Relaxed surfaces of SbP2Al3 (Cc)

Miller indices refer to the conventional cell with roughly a = 7.0 Å, b = 12.1 Å, c = 7.0 Å, beta = 109.5°. A slab's termination, or an adsorbate's site, needn't be the most stable one. Unless it was free, the lattice is the bulk crystal's, which may come from another functional.

A (010) slab (12 Al, 8 P and 4 Sb atoms), relaxed in r2SCAN+rVV10:
24
Lattice="6.9501 0 0 2.2951 6.5751 0 0 0 24.3969" pbc="T T F"
Sb 4.7 3.365 6.841
P 2.302 6.572 7.047
Al 4.934 0.9 7.681
Al 2.465 4.378 7.759
Al 1.163 0.834 8.928
P 5.676 6.517 9.131
P 8.002 3.228 9.249
Al 5.729 4.095 9.208
Al 4.456 0.885 11.04
Sb 9.203 6.539 11.126
P 4.545 3.254 11.151
Al 2.224 3.896 11.245
P 8.02 3.254 13.246
Al 5.699 3.896 13.152
Sb 5.728 6.539 13.271
Al 0.981 0.885 13.357
P 4.527 3.228 15.148
Al 2.254 4.095 15.189
P 9.151 6.517 15.266
Al 4.638 0.834 15.469
Al 5.94 4.378 16.638
Al 1.459 0.9 16.716
P 5.777 6.572 17.35
Sb 1.225 3.365 17.556

A (101) slab (36 Al, 24 P and 12 Sb atoms), relaxed in r2SCAN+rVV10 with the first 24 atoms held:
72
Lattice="11.3449 0 0 0 12.0821 0 0 0 24.6418" pbc="T T F"
Al 1.407 1.204 11.168
Al 7.079 4.837 11.168
P 5.661 2.939 11.316
P 11.333 3.102 11.316
P 0.004 7.046 11.313
Sb 5.681 7.069 11.324
Al 1.514 8.901 11.309
Al 7.186 9.222 11.309
Sb 0.009 11.054 11.324
P 5.676 11.077 11.313
Al 7.006 0.983 11.46
Al 1.333 5.058 11.46
Al 9.911 7.245 13.182
Al 4.239 10.878 13.182
Sb 2.841 1.028 13.338
P 8.508 1.005 13.327
Al 10.018 2.86 13.323
Al 4.345 3.181 13.323
P 2.836 5.036 13.327
Sb 8.513 5.013 13.338
P 2.82 8.98 13.33
P 8.493 9.143 13.33
Al 4.165 7.024 13.474
Al 9.837 11.1 13.474
Sb 11.062 7.129 6.91
Sb 5.389 10.994 6.91
P 11.189 2.894 7.228
P 5.516 3.147 7.228
P 5.683 7.018 7.157
P 0.011 11.105 7.157
Al 6.576 1.145 7.605
Al 0.904 4.896 7.605
Al 6.798 8.935 7.792
Al 1.125 9.188 7.792
Al 1.037 0.992 7.859
Al 6.71 5.049 7.859
Al 4.305 7.214 9.063
Al 9.977 10.909 9.063
P 2.893 1.006 9.296
Sb 8.522 1 9.299
Al 4.365 2.893 9.279
Al 10.038 3.148 9.279
Sb 2.85 5.041 9.299
P 8.565 5.035 9.296
Al 9.91 7.036 9.343
P 8.553 9.019 9.35
P 2.881 9.104 9.35
Al 4.237 11.087 9.343
Al 7.196 1.203 15.322
P 0.021 2.967 15.3
P 5.693 3.074 15.3
Al 1.523 4.838 15.322
Sb 0.072 7.038 15.331
Sb 5.745 11.085 15.331
P 5.665 7.05 15.367
Al 7.197 8.906 15.36
Al 1.525 9.217 15.36
P 11.337 11.073 15.367
Al 1.313 0.985 15.551
Al 6.985 5.056 15.551
Al 3.919 2.867 16.84
Al 9.592 3.174 16.84
Al 9.401 6.997 16.947
Al 3.88 7.219 16.874
Al 9.553 10.904 16.874
Al 3.729 11.127 16.947
P 8.351 8.984 17.421
P 2.678 9.139 17.421
P 2.661 1.015 17.495
P 8.333 5.026 17.495
Sb 8.377 1.036 17.732
Sb 2.705 5.005 17.732

A (33-1) slab (36 Al, 24 P and 12 Sb atoms), relaxed in r2SCAN+rVV10 with the first 24 atoms held:
72
Lattice="6.9728 0 0 0.0464 19.6858 0 0 0 24.6441" pbc="T T F"
Al 3.688 15.704 11.162
Al 1.406 18.808 11.176
P 3.796 3.273 11.323
Al 1.661 8.964 11.336
Sb 6.151 9.823 11.335
Sb 3.798 13.104 11.313
P 1.423 16.403 11.294
P 6.155 19.677 11.321
Al 6.017 2.384 11.446
P 1.541 6.56 11.376
Al 6.346 12.422 11.36
Al 3.742 5.664 11.47
Al 2.497 2.572 13.174
Al 0.216 5.676 13.187
P 0.233 3.271 13.305
P 4.965 6.545 13.332
P 2.652 9.826 13.335
Al 0.517 15.518 13.347
Sb 5.007 16.376 13.346
Sb 2.654 19.657 13.325
P 0.397 13.114 13.387
Al 5.203 18.976 13.371
Al 4.873 8.937 13.457
Al 2.599 12.218 13.482
Sb 5.939 19.533 6.925
Sb 1.427 16.231 6.974
P 3.489 3.172 7.168
P 1.344 6.589 7.184
P 6.122 9.882 7.166
P 3.846 12.989 7.251
Al 5.593 2.345 7.6
Al 3.297 5.433 7.68
Al 1.331 18.728 7.735
Al 1.123 8.817 7.829
Al 3.675 15.224 7.847
Al 5.866 12.065 7.909
Al 4.9 9.192 9.061
Al 2.606 12.243 9.124
Al 2.777 2.386 9.297
Sb 0.32 3.303 9.325
Al 0.531 5.921 9.294
Sb 4.96 6.592 9.299
P 2.623 9.858 9.296
P 0.398 13.16 9.335
Al 0.32 15.559 9.333
P 5.04 16.413 9.331
Al 4.98 18.823 9.345
P 2.733 19.661 9.363
Sb 1.528 6.555 15.319
Al 1.443 9.178 15.312
P 6.13 9.891 15.275
Al 6.084 12.313 15.31
P 3.817 13.127 15.342
Al 6.31 2.378 15.385
Sb 3.841 3.258 15.36
Al 4.062 5.863 15.442
P 1.51 16.372 15.353
P 6.247 19.677 15.385
Al 3.746 15.534 15.535
Al 1.47 18.758 15.535
Al 6.871 15.482 16.808
Al 4.604 18.659 16.755
Al 4.889 8.731 16.889
Al 2.2 2.068 16.983
Al 6.955 5.317 16.98
Al 2.452 12.14 16.953
P 4.853 16.444 17.414
P 0.167 3.052 17.494
P 5.026 6.494 17.495
P 2.565 19.508 17.488
Sb 2.577 9.665 17.725
Sb 0.102 13.04 17.703

A (021) slab (18 Al, 12 P and 6 Sb atoms), relaxed in r2SCAN+rVV10 with the first 14 atoms held:
36
Lattice="6.9642 0 0 1.1916 8.9192 0 0 0 27.3204" pbc="T T F"
Al 2.24 6.882 11.292
Sb 4.62 0.986 11.584
Al 7.101 1.662 12.145
Sb 3.475 4.792 12.294
Al 5.956 5.406 12.921
P 2.342 8.597 12.977
Al 3.385 0.159 13.75
P 6.955 3.407 13.781
Al 2.245 3.782 14.398
P 5.81 7.182 14.525
Al 1.1 7.827 14.848
P 3.487 1.981 15.32
Al 5.722 2.79 15.736
Sb 2.33 5.813 16.029
Sb 0.922 5.552 7.025
Sb 7.025 8.269 7.483
Al 3.215 5.544 8.263
P 4.599 3.712 8.449
Al 0.849 0.317 8.887
Al 6.77 4.353 9.2
P 3.583 7.559 9.429
Al 5.906 7.884 9.898
P 1.077 2.392 10.026
Al 3.409 2.993 10.328
P 6.995 6.053 10.916
Al 4.852 6.501 16.547
Sb 6.965 0.724 16.797
Al 2.496 1.429 17.395
P 5.859 4.49 17.385
P 4.658 8.297 18.199
Al 1.074 4.873 18.326
Al 6.953 8.17 18.586
Al 3.972 4.398 18.773
P 2.255 2.951 19.145
Al 3.162 6.761 19.178
P 0.983 6.658 19.96
